Tetragonal Fr2MoOBr5 from first principles

Fr2MoOBr5 was modelled from Fr2MoOCl5 (I4mm; itself a constructed crystal) by replacing Cl by Br.

Method
We optimised the atoms and lattice with plane-wave HSE06 in our DFT code, keeping the symmetry. We then ran TPSS (VASP) on the result. For comparison we relaxed it with r2SCAN (our DFT code).

Computing times, on virtual CPUs of a shared AMD EPYC server
Method | k-points | One run
HSE06 (our DFT code) | 3×3×3 | 2.5 min on 2 CPUs
r2SCAN (our DFT code) | 5×5×5 | 2.4 min on 1 CPU
TPSS (VASP) | 5×5×5 | not given
HLE17 (VASP) | 5×5×5 | not given
HISS (our DFT code) | 2×2×2 | 1.9 min on 1 CPU
One run is the wall time to compute the 9-atom cell from scratch, at fixed geometry with those k-points, plus any analysis of its bands, orbitals and charges, which differs between methods. Semilocal runs correct the energies, forces and stresses of HSE06 (our DFT code) and HISS (our DFT code) for a coarse k-mesh, and a single run's time leaves them out.

The formation energy's elemental references include the Br2 molecule. Bulk Fr2MoOBr5 was computed with parallel spins. At its relaxed geometry under PBEsol, the lower of two antiparallel starts ends within 15 meV per magnetic atom, so the true order is left open.

Structure
The crystal is tetragonal (I4mm). Its primitive cell in POSCAR format:
Fr2MoOBr5
1.0
-3.9104 3.9104 5.5509
3.9104 -3.9104 5.5509
3.9104 3.9104 -5.5509
O Br Mo Fr
1 5 1 2
Direct
0.0793 0.0793 0
0.4762 0.4762 0
0.4784 0.4784 0.461
0.4784 0.0174 0
0.0174 0.0174 0.539
0.0174 0.4784 0
0.2284 0.2284 0
0.4978 0.9978 0.5
0.9978 0.4978 0.5

Stability
At 0 K, HSE06 finds no imaginary vibration at the zone centre.

Properties
Band gap (eV): HSE06 gives 2.51, r2SCAN gives 1.40, TPSS gives 0.93
Formation energy (eV/atom): HSE06 gives −1.500, r2SCAN gives −1.646
Spin moment per atom (μB): HSE06 gives 0.11, r2SCAN gives 0.11, TPSS gives 0.11
Volume per atom (Å³): HSE06 gives 37.72, r2SCAN gives 36.15
Harmonic-mean electron mass (m_e): r2SCAN gives 1.757
Harmonic-mean hole mass (m_e): r2SCAN gives 2.62

The hybrid HISS in our DFT code disagrees on the harmonic-mean hole mass, giving 1.30 m_e.